Relaxed crystal structures

LaPdAl3 (I4mm), relaxed in r2SCAN:
{"group": "I4mm", "cell": {"a": 4.351, "c": 10.8}, "sites": [["La", "2a", 0, 0, 0], ["Pd", "2a", 0, 0, 0.6405], ["Al", "2a", 0, 0, 0.4096], ["Al", "4b", 0, 0.5, 0.256]]}

LaThPd2Si6 (P4mm), relaxed in r2SCAN:
{"group": "P4mm", "cell": {"a": 4.372, "c": 9.476}, "sites": [["La", "1a", 0, 0, 0], ["Th", "1b", 0.5, 0.5, 0.4994], ["Pd", "1a", 0, 0, 0.6412], ["Pd", "1b", 0.5, 0.5, 0.1461], ["Si", "1a", 0, 0, 0.3878], ["Si", "1b", 0.5, 0.5, 0.8859], ["Si", "2c", 0.5, 0, 0.2604], ["Si", "2c", 0.5, 0, 0.7564]]}

LaPdSi2P (I4mm), relaxed in r2SCAN:
{"group": "I4mm", "cell": {"a": 4.379, "c": 9.477}, "sites": [["La", "2a", 0, 0, 0], ["Pd", "2a", 0, 0, 0.6487], ["P", "2a", 0, 0, 0.3836], ["Si", "4b", 0, 0.5, 0.26]]}

LaPd2B2C (I4/mmm), relaxed in r2SCAN:
{"group": "I4/mmm", "cell": {"a": 3.963, "c": 10.277}, "sites": [["La", "2a", 0, 0, 0], ["Pd", "4d", 0, 0.5, 0.25], ["B", "4e", 0, 0, 0.3564], ["C", "2b", 0, 0, 0.5]]}

LaPaPd2Si6 (P4mm), relaxed in r2SCAN:
{"group": "P4mm", "cell": {"a": 4.33, "c": 9.492}, "sites": [["La", "1a", 0, 0, 0], ["Pa", "1b", 0.5, 0.5, 0.4982], ["Pd", "1a", 0, 0, 0.6415], ["Pd", "1b", 0.5, 0.5, 0.1469], ["Si", "1a", 0, 0, 0.3922], ["Si", "1b", 0.5, 0.5, 0.8875], ["Si", "2c", 0.5, 0, 0.2645], ["Si", "2c", 0.5, 0, 0.7544]]}

LaLuPd2Si6 (P4mm), relaxed in r2SCAN:
{"group": "P4mm", "cell": {"a": 4.279, "c": 9.615}, "sites": [["La", "1a", 0, 0, 0], ["Lu", "1b", 0.5, 0.5, 0.4958], ["Pd", "1a", 0, 0, 0.6409], ["Pd", "1b", 0.5, 0.5, 0.1495], ["Si", "1a", 0, 0, 0.398], ["Si", "1b", 0.5, 0.5, 0.8954], ["Si", "2c", 0.5, 0, 0.2677], ["Si", "2c", 0.5, 0, 0.7557]]}

LaYPd2Si6 (P4mm), relaxed in r2SCAN:
{"group": "P4mm", "cell": {"a": 4.297, "c": 9.646}, "sites": [["La", "1a", 0, 0, 0], ["Y", "1b", 0.5, 0.5, 0.4978], ["Pd", "1a", 0, 0, 0.6427], ["Pd", "1b", 0.5, 0.5, 0.149], ["Si", "1a", 0, 0, 0.3976], ["Si", "1b", 0.5, 0.5, 0.8957], ["Si", "2c", 0.5, 0, 0.2656], ["Si", "2c", 0.5, 0, 0.7572]]}
